Relaxed surfaces of Ni10Cu2Zn4N3 (I4/mmm)

Miller indices refer to the conventional cell with roughly a = 7.3 Å, c = 7.4 Å. A slab's termination, or an adsorbate's site, needn't be the most stable one. Unless it was free, the lattice is the bulk crystal's, which may come from another functional.

A (100) slab (4 Cu, 6 N, 20 Ni and 8 Zn atoms), relaxed in r2SCAN with the first 19 atoms held:
38
Lattice="7.3639 0 0 0 7.4206 0 0 0 19.6912" pbc="T T F"
Zn 1.849 1.902 5.824
Zn 5.515 1.902 5.824
Zn 1.849 5.519 5.824
Zn 5.515 5.519 5.824
Ni 0 0 5.878
Ni 3.682 0 5.903
Ni 0 3.71 5.885
Ni 3.682 3.71 6.028
N 0 0 7.689
Ni 1.846 0 7.689
N 3.682 0 7.689
Ni 5.518 0 7.689
Ni 0 1.855 7.689
Cu 3.682 1.989 7.689
N 0 3.71 7.689
Ni 1.869 3.71 7.689
Ni 5.495 3.71 7.689
Cu 3.682 5.432 7.689
Ni 0 5.565 7.689
Ni 3.682 0 9.512
Zn 1.834 1.87 9.544
Zn 5.529 1.87 9.544
Ni 0 3.71 9.547
Ni 3.682 3.71 9.493
Zn 1.834 5.55 9.544
Zn 5.529 5.55 9.544
Ni 0 0 9.564
Ni 1.856 0 11.2
Ni 5.507 0 11.2
Cu 0 1.743 11.32
Ni 3.682 1.859 11.289
Ni 1.817 3.71 11.299
Ni 5.547 3.71 11.299
Ni 3.682 5.562 11.289
Cu 0 5.678 11.32
N 3.682 0 11.432
N 3.682 3.71 11.373
N 0 3.71 11.475

A (100) slab with N added as an adsorbate (4 Cu, 7 N, 20 Ni and 8 Zn atoms), relaxed in r2SCAN with the first 19 atoms held:
39
Lattice="7.3639 0 0 0 7.4206 0 0 0 19.6912" pbc="T T F"
Zn 1.849 1.902 5.824
Zn 5.515 1.902 5.824
Zn 1.849 5.519 5.824
Zn 5.515 5.519 5.824
Ni 0 0 5.878
Ni 3.682 0 5.903
Ni 0 3.71 5.885
Ni 3.682 3.71 6.028
N 0 0 7.689
Ni 1.846 0 7.689
N 3.682 0 7.689
Ni 5.518 0 7.689
Ni 0 1.855 7.689
Cu 3.682 1.989 7.689
N 0 3.71 7.689
Ni 1.869 3.71 7.689
Ni 5.495 3.71 7.689
Cu 3.682 5.432 7.689
Ni 0 5.565 7.689
Ni 3.681 0 9.525
Zn 1.834 1.881 9.543
Zn 5.531 1.88 9.543
Ni 0.001 3.71 9.544
Ni 3.683 3.71 9.485
Zn 1.834 5.54 9.543
Zn 5.532 5.54 9.543
Ni 0.003 0 9.561
Ni 1.846 0 11.28
Ni 5.52 -0.001 11.281
Ni 3.683 1.853 11.278
Ni 1.843 3.711 11.287
Ni 5.523 3.71 11.287
Ni 3.684 5.568 11.277
N 3.683 0 11.446
N 3.683 3.71 11.36
N 0.002 0 11.481
Cu 0 1.854 11.547
N 0.001 3.71 11.475
Cu 0 5.566 11.548

A (100) slab with N added as an adsorbate (4 Cu, 7 N, 20 Ni and 8 Zn atoms), relaxed in r2SCAN with the first 19 atoms held:
39
Lattice="7.3639 0 0 0 7.4206 0 0 0 19.6912" pbc="T T F"
N 0 3.71 5.726
N 3.682 0 5.752
N 3.682 3.71 5.816
Cu 0 1.748 5.886
Ni 3.682 1.859 5.9
Ni 1.817 3.71 5.901
Ni 5.547 3.71 5.901
Ni 3.682 5.562 5.9
Cu 0 5.673 5.886
Ni 1.854 0 5.984
Ni 5.51 0 5.984
Ni 0 0 7.633
Ni 3.682 0 7.666
Zn 1.841 1.855 7.661
Zn 5.523 1.855 7.661
Ni 0 3.71 7.656
Ni 3.682 3.71 7.689
Zn 1.841 5.565 7.661
Zn 5.523 5.565 7.661
Ni 1.851 3.71 9.418
N 3.671 0 9.52
Ni 5.501 0 9.461
N 7.354 0 9.496
Ni 7.363 1.849 9.498
Cu 3.672 1.987 9.499
N 0.003 3.71 9.494
Ni 5.505 3.71 9.544
Cu 3.672 5.434 9.499
Ni 7.362 5.571 9.498
Ni 1.842 0 9.63
Ni 3.606 3.71 11.243
Ni 3.786 0 11.307
Ni 7.223 0 11.314
Ni 0.156 3.71 11.332
Zn 5.515 1.955 11.351
Zn 5.516 5.466 11.351
Zn 1.818 1.72 11.485
Zn 1.817 5.701 11.485
N 1.917 3.71 11.879

A (100) slab with O added as an adsorbate (4 Cu, 6 N, 20 Ni, 1 O and 8 Zn atoms), relaxed in r2SCAN with the first 19 atoms held:
39
Lattice="7.3639 0 0 0 7.4206 0 0 0 19.6912" pbc="T T F"
N 0 3.71 5.726
N 3.682 0 5.752
N 3.682 3.71 5.816
Cu 0 1.748 5.886
Ni 3.682 1.859 5.9
Ni 1.817 3.71 5.901
Ni 5.547 3.71 5.901
Ni 3.682 5.562 5.9
Cu 0 5.673 5.886
Ni 1.854 0 5.984
Ni 5.51 0 5.984
Ni 0 0 7.633
Ni 3.682 0 7.666
Zn 1.841 1.855 7.661
Zn 5.523 1.855 7.661
Ni 0 3.71 7.656
Ni 3.682 3.71 7.689
Zn 1.841 5.565 7.661
Zn 5.523 5.565 7.661
Ni 1.88 7.404 9.309
Ni 5.499 3.722 9.422
Cu 3.68 5.475 9.431
N 0.019 0.011 9.534
N 3.741 0.008 9.534
Ni 7.361 1.868 9.529
Cu 3.684 1.968 9.476
Ni 1.878 3.687 9.507
N 7.363 3.719 9.494
Ni 7.361 5.577 9.502
Ni 5.55 0.026 9.867
Ni 3.769 3.764 11.096
Ni 3.423 0.02 11.319
Ni 7.281 3.77 11.297
Ni 0.456 7.381 11.327
Zn 5.497 2.018 11.366
Zn 1.894 5.323 11.421
Zn 5.49 5.502 11.395
Zn 1.885 2.233 11.596
O 1.933 0.422 12.352

A (100) slab with O added as an adsorbate (4 Cu, 6 N, 20 Ni, 1 O and 8 Zn atoms), relaxed in r2SCAN with the first 19 atoms held:
39
Lattice="7.3639 0 0 0 7.4206 0 0 0 19.6912" pbc="T T F"
N 0 3.71 5.726
N 3.682 0 5.752
N 3.682 3.71 5.816
Cu 0 1.748 5.886
Ni 3.682 1.859 5.9
Ni 1.817 3.71 5.901
Ni 5.547 3.71 5.901
Ni 3.682 5.562 5.9
Cu 0 5.673 5.886
Ni 1.854 0 5.984
Ni 5.51 0 5.984
Ni 0 0 7.633
Ni 3.682 0 7.666
Zn 1.841 1.855 7.661
Zn 5.523 1.855 7.661
Ni 0 3.71 7.656
Ni 3.682 3.71 7.689
Zn 1.841 5.565 7.661
Zn 5.523 5.565 7.661
Ni 1.873 0 9.326
N 0.009 0 9.51
N 3.739 0 9.518
Ni 0.017 1.86 9.508
Cu 3.673 1.962 9.465
N 0.005 3.71 9.497
Ni 1.884 3.71 9.526
Ni 5.503 3.71 9.453
Cu 3.673 5.458 9.465
Ni 0.017 5.56 9.508
Ni 5.545 0 9.83
Ni 3.716 3.71 11.122
Ni 0.256 0 11.322
Ni 3.526 0 11.316
Ni 7.353 3.71 11.307
Zn 5.51 1.976 11.368
Zn 5.51 5.444 11.368
Zn 1.878 2.027 11.504
Zn 1.878 5.394 11.504
O 1.902 0 12.254

A (100) slab with O added as an adsorbate (4 Cu, 6 N, 20 Ni, 1 O and 8 Zn atoms), relaxed in r2SCAN with the first 19 atoms held:
39
Lattice="7.3639 0 0 0 7.4206 0 0 0 19.6912" pbc="T T F"
N 0 3.71 5.726
N 3.682 0 5.752
N 3.682 3.71 5.816
Cu 0 1.748 5.886
Ni 3.682 1.859 5.9
Ni 1.817 3.71 5.901
Ni 5.547 3.71 5.901
Ni 3.682 5.562 5.9
Cu 0 5.673 5.886
Ni 1.854 0 5.984
Ni 5.51 0 5.984
Ni 0 0 7.633
Ni 3.682 0 7.666
Zn 1.841 1.855 7.661
Zn 5.523 1.855 7.661
Ni 0 3.71 7.656
Ni 3.682 3.71 7.689
Zn 1.841 5.565 7.661
Zn 5.523 5.565 7.661
Cu 3.682 1.955 9.35
N 0 3.692 9.499
Ni 1.865 3.686 9.489
Ni 5.499 3.686 9.489
Ni 0 5.546 9.503
N 0 7.401 9.493
Ni 1.852 7.42 9.489
N 3.682 7.408 9.55
Ni 5.512 7.42 9.489
Ni 0 1.841 9.589
Cu 3.682 5.43 9.56
Ni 3.682 3.593 11.167
Ni 0 3.749 11.308
Ni 0 7.33 11.311
Zn 1.755 1.859 11.43
Zn 5.609 1.859 11.43
Zn 1.867 5.481 11.352
Zn 5.496 5.481 11.352
Ni 3.682 7.385 11.363
O 3.682 1.848 12.057

A (100) slab (4 Cu, 6 N, 20 Ni and 8 Zn atoms), relaxed in r2SCAN with the first 19 atoms held:
38
Lattice="7.3639 0 0 0 7.4206 0 0 0 19.6912" pbc="T T F"
N 0 3.71 5.726
N 3.682 0 5.752
N 3.682 3.71 5.816
Cu 0 1.748 5.886
Ni 3.682 1.859 5.9
Ni 1.817 3.71 5.901
Ni 5.547 3.71 5.901
Ni 3.682 5.562 5.9
Cu 0 5.673 5.886
Ni 1.854 0 5.984
Ni 5.51 0 5.984
Ni 0 0 7.633
Ni 3.682 0 7.666
Zn 1.841 1.855 7.661
Zn 5.523 1.855 7.661
Ni 0 3.71 7.656
Ni 3.682 3.71 7.689
Zn 1.841 5.565 7.661
Zn 5.523 5.565 7.661
N 0.001 0 9.507
Ni 1.851 0 9.486
N 3.684 0 9.529
Ni 5.516 0 9.503
Ni 0 1.859 9.517
Cu 3.682 1.971 9.477
Ni 1.868 3.71 9.491
Ni 5.494 3.71 9.485
N 7.363 3.71 9.508
Cu 3.682 5.449 9.477
Ni -0.001 5.562 9.516
Ni 3.686 3.71 11.137
Ni 0.016 0 11.316
Ni 7.361 3.711 11.311
Ni 3.676 7.419 11.309
Zn 1.855 1.908 11.367
Zn 5.51 1.908 11.366
Zn 1.855 5.513 11.367
Zn 5.511 5.512 11.366

A (100) slab (4 Cu, 6 N, 20 Ni and 8 Zn atoms), relaxed in HSE06+D4 with the first 19 atoms held:
38
Lattice="7.3639 0 0 0 7.4206 0 0 0 19.6912" pbc="T T F"
Zn 1.849 1.902 5.824
Zn 5.515 1.902 5.824
Zn 1.849 5.519 5.824
Zn 5.515 5.519 5.824
Ni 0 0 5.878
Ni 3.682 0 5.903
Ni 0 3.71 5.885
Ni 3.682 3.71 6.028
N 0 0 7.689
Ni 1.846 0 7.689
N 3.682 0 7.689
Ni 5.518 0 7.689
Ni 0 1.855 7.689
Cu 3.682 1.989 7.689
N 0 3.71 7.689
Ni 1.869 3.71 7.689
Ni 5.495 3.71 7.689
Cu 3.682 5.432 7.689
Ni 0 5.565 7.689
Ni 0 0 9.534
Ni 3.682 0 9.504
Zn 1.81 1.853 9.537
Zn 5.554 1.853 9.537
Ni 0 3.71 9.524
Ni 3.682 3.71 9.475
Zn 1.81 5.568 9.537
Zn 5.554 5.568 9.537
Ni 1.873 0 11.231
Ni 5.491 0 11.231
Ni 3.682 1.871 11.29
Ni 1.802 3.71 11.297
N 3.682 3.71 11.275
Ni 5.562 3.71 11.297
Ni 3.682 5.55 11.29
N 3.682 0 11.353
Cu 0 1.72 11.364
N 0 3.71 11.416
Cu 0 5.7 11.364

A (100) slab (4 Cu, 6 N, 20 Ni and 8 Zn atoms), relaxed in HSE06+D4 with the first 19 atoms held:
38
Lattice="7.3639 0 0 0 7.4206 0 0 0 19.6912" pbc="T T F"
N 0 3.71 5.726
N 3.682 0 5.752
N 3.682 3.71 5.816
Cu 0 1.748 5.886
Ni 3.682 1.859 5.9
Ni 1.817 3.71 5.901
Ni 5.547 3.71 5.901
Ni 3.682 5.562 5.9
Cu 0 5.673 5.886
Ni 1.854 0 5.984
Ni 5.51 0 5.984
Ni 0 0 7.633
Ni 3.682 0 7.666
Zn 1.841 1.855 7.661
Zn 5.523 1.855 7.661
Ni 0 3.71 7.656
Ni 3.682 3.71 7.689
Zn 1.841 5.565 7.661
Zn 5.523 5.565 7.661
Cu 3.682 1.963 9.432
Ni 1.846 3.71 9.435
Ni 5.517 3.71 9.435
Cu 3.682 5.457 9.432
N 0 0 9.481
Ni 1.854 0 9.486
N 3.682 0 9.537
Ni 5.51 0 9.486
Ni 0 1.859 9.501
N 0 3.71 9.5
Ni 0 5.562 9.501
Ni 3.682 3.71 11.087
Ni 0 0 11.284
Ni 3.682 0 11.302
Zn 1.85 1.928 11.271
Zn 5.513 1.928 11.271
Ni 0 3.71 11.298
Zn 1.85 5.492 11.271
Zn 5.513 5.492 11.271

A (100) slab with O added as an adsorbate (4 Cu, 6 N, 20 Ni, 1 O and 8 Zn atoms), relaxed in HSE06+D4 with the first 19 atoms held:
39
Lattice="7.3639 0 0 0 7.4206 0 0 0 19.6912" pbc="T T F"
N 0 3.71 5.726
N 3.682 0 5.752
N 3.682 3.71 5.816
Cu 0 1.748 5.886
Ni 3.682 1.859 5.9
Ni 1.817 3.71 5.901
Ni 5.547 3.71 5.901
Ni 3.682 5.562 5.9
Cu 0 5.673 5.886
Ni 1.854 0 5.984
Ni 5.51 0 5.984
Ni 0 0 7.633
Ni 3.682 0 7.666
Zn 1.841 1.855 7.661
Zn 5.523 1.855 7.661
Ni 0 3.71 7.656
Ni 3.682 3.71 7.689
Zn 1.841 5.565 7.661
Zn 5.523 5.565 7.661
Ni 1.877 0 9.331
Cu 3.68 1.964 9.428
Ni 5.539 3.71 9.421
Cu 3.68 5.457 9.428
N 0.01 0 9.466
N 3.743 0 9.494
Ni 0.029 1.864 9.494
N 0.017 3.71 9.498
Ni 1.874 3.71 9.522
Ni 0.029 5.557 9.494
Ni 5.548 0 9.769
Ni 3.751 3.71 11.094
Ni 0.205 0 11.289
Ni 3.565 0 11.29
Zn 5.531 1.962 11.29
Ni 7.356 3.71 11.301
Zn 5.531 5.458 11.29
Zn 1.876 1.988 11.384
Zn 1.876 5.433 11.384
O 1.897 0 12.137

A (100) slab with O added as an adsorbate (4 Cu, 6 N, 20 Ni, 1 O and 8 Zn atoms), relaxed in HSE06+D4 with the first 19 atoms held:
39
Lattice="7.3639 0 0 0 7.4206 0 0 0 19.6912" pbc="T T F"
N 0 3.71 5.726
N 3.682 0 5.752
N 3.682 3.71 5.816
Cu 0 1.748 5.886
Ni 3.682 1.859 5.9
Ni 1.817 3.71 5.901
Ni 5.547 3.71 5.901
Ni 3.682 5.562 5.9
Cu 0 5.673 5.886
Ni 1.854 0 5.984
Ni 5.51 0 5.984
Ni 0 0 7.633
Ni 3.682 0 7.666
Zn 1.841 1.855 7.661
Zn 5.523 1.855 7.661
Ni 0 3.71 7.656
Ni 3.682 3.71 7.689
Zn 1.841 5.565 7.661
Zn 5.523 5.565 7.661
Cu 3.682 1.969 9.347
Ni 1.843 3.704 9.434
Ni 5.521 3.704 9.434
Ni 1.854 0.017 9.481
Ni 5.51 0.017 9.481
N 0 3.706 9.494
Cu 3.682 5.459 9.479
Ni 0 5.563 9.504
N 0 7.42 9.471
N 3.682 0.007 9.558
Ni 0 1.856 9.564
Ni 3.682 3.649 11.125
Zn 1.873 5.506 11.227
Zn 5.491 5.506 11.227
Zn 1.796 1.897 11.306
Zn 5.568 1.897 11.306
Ni 0 3.759 11.294
Ni 0 7.386 11.285
Ni 3.682 7.389 11.365
O 3.682 1.909 12.005
